Crystal record: AgSiSb (R3m)

This crystal was modelled from AgSiP (R3m; itself a constructed crystal) by replacing P by Sb.

We optimised the atoms and lattice with plane-wave r2SCAN in VASP, keeping the symmetry. We then ran G0W0@HSE06 (VASP) on the result. For comparison we relaxed it with PBEsol (Quantum ESPRESSO) and the machine-learned potential PET-OMat-S.

Computing times, on virtual CPUs of a shared Intel Xeon server
Method | k-points | One run
r2SCAN (VASP) | 9×9×9 | not given
PBEsol (Quantum ESPRESSO) | 9×9×9 | 3.4 min on 1 CPU
r2SCAN+D4 (VASP) | 9×9×9 | not given
HSE06 (VASP) | 5×5×5 | not given
G0W0@HSE06 (VASP) | 4×4×4 | not given
QSGW (VASP) | 3×3×3 | not given
PET-OMat-S | n/a | under 1 s on 1 CPU
One run is the wall time to compute the 3-atom cell from scratch, at fixed geometry with those k-points, plus any analysis of its bands, orbitals and charges, which differs between methods.

The G0W0@HSE06 k-mesh misses a band edge, which was reached by a step of 0.51 eV along the r2SCAN bands. Spin-orbit coupling is left out of the properties listed below, though the crystal holds Sb.

Trigonal, R3m (No. 160, hexagonal axes), with a = 3.952 Å, c = 18.952 Å
Si 3a (0, 0, 0.1317)
Sb 3a (0, 0, 0.8630)
Ag 3a (0, 0, 0.0047)

Property | Method and value
Band gap (eV) | r2SCAN gives 0.69, G0W0@HSE06 gives 1.12, PBEsol gives 0.27
Formation energy (eV/atom) | r2SCAN gives 0.255, PBEsol gives 0.308, PET-OMat-S gives 0.225
Volume per atom (Å³) | r2SCAN gives 28.48, PBEsol gives 27.74, PET-OMat-S gives 29.49
Bulk modulus (GPa) | PBEsol gives 48, PET-OMat-S gives 42
Harmonic-mean electron mass (m_e) | r2SCAN gives 0.213
Harmonic-mean hole mass (m_e) | r2SCAN gives 0.22
Shear modulus (GPa) | PBEsol gives 18, PET-OMat-S gives 17
Highest TO phonon at Γ (cm⁻¹) | PBEsol gives 408, PET-OMat-S gives 394

In r2SCAN the gap is indirect; the valence edge is mainly Sb p and Si p. QSGW tends to overestimate gaps. The self-consistent QSGW in the program VASP gives a band gap of 1.31 eV.

At 0 K, r2SCAN finds no imaginary vibration at the zone centre, though PET-OMat-S finds a vibration that is very soft or unstable. In r2SCAN it is unstable against its elements.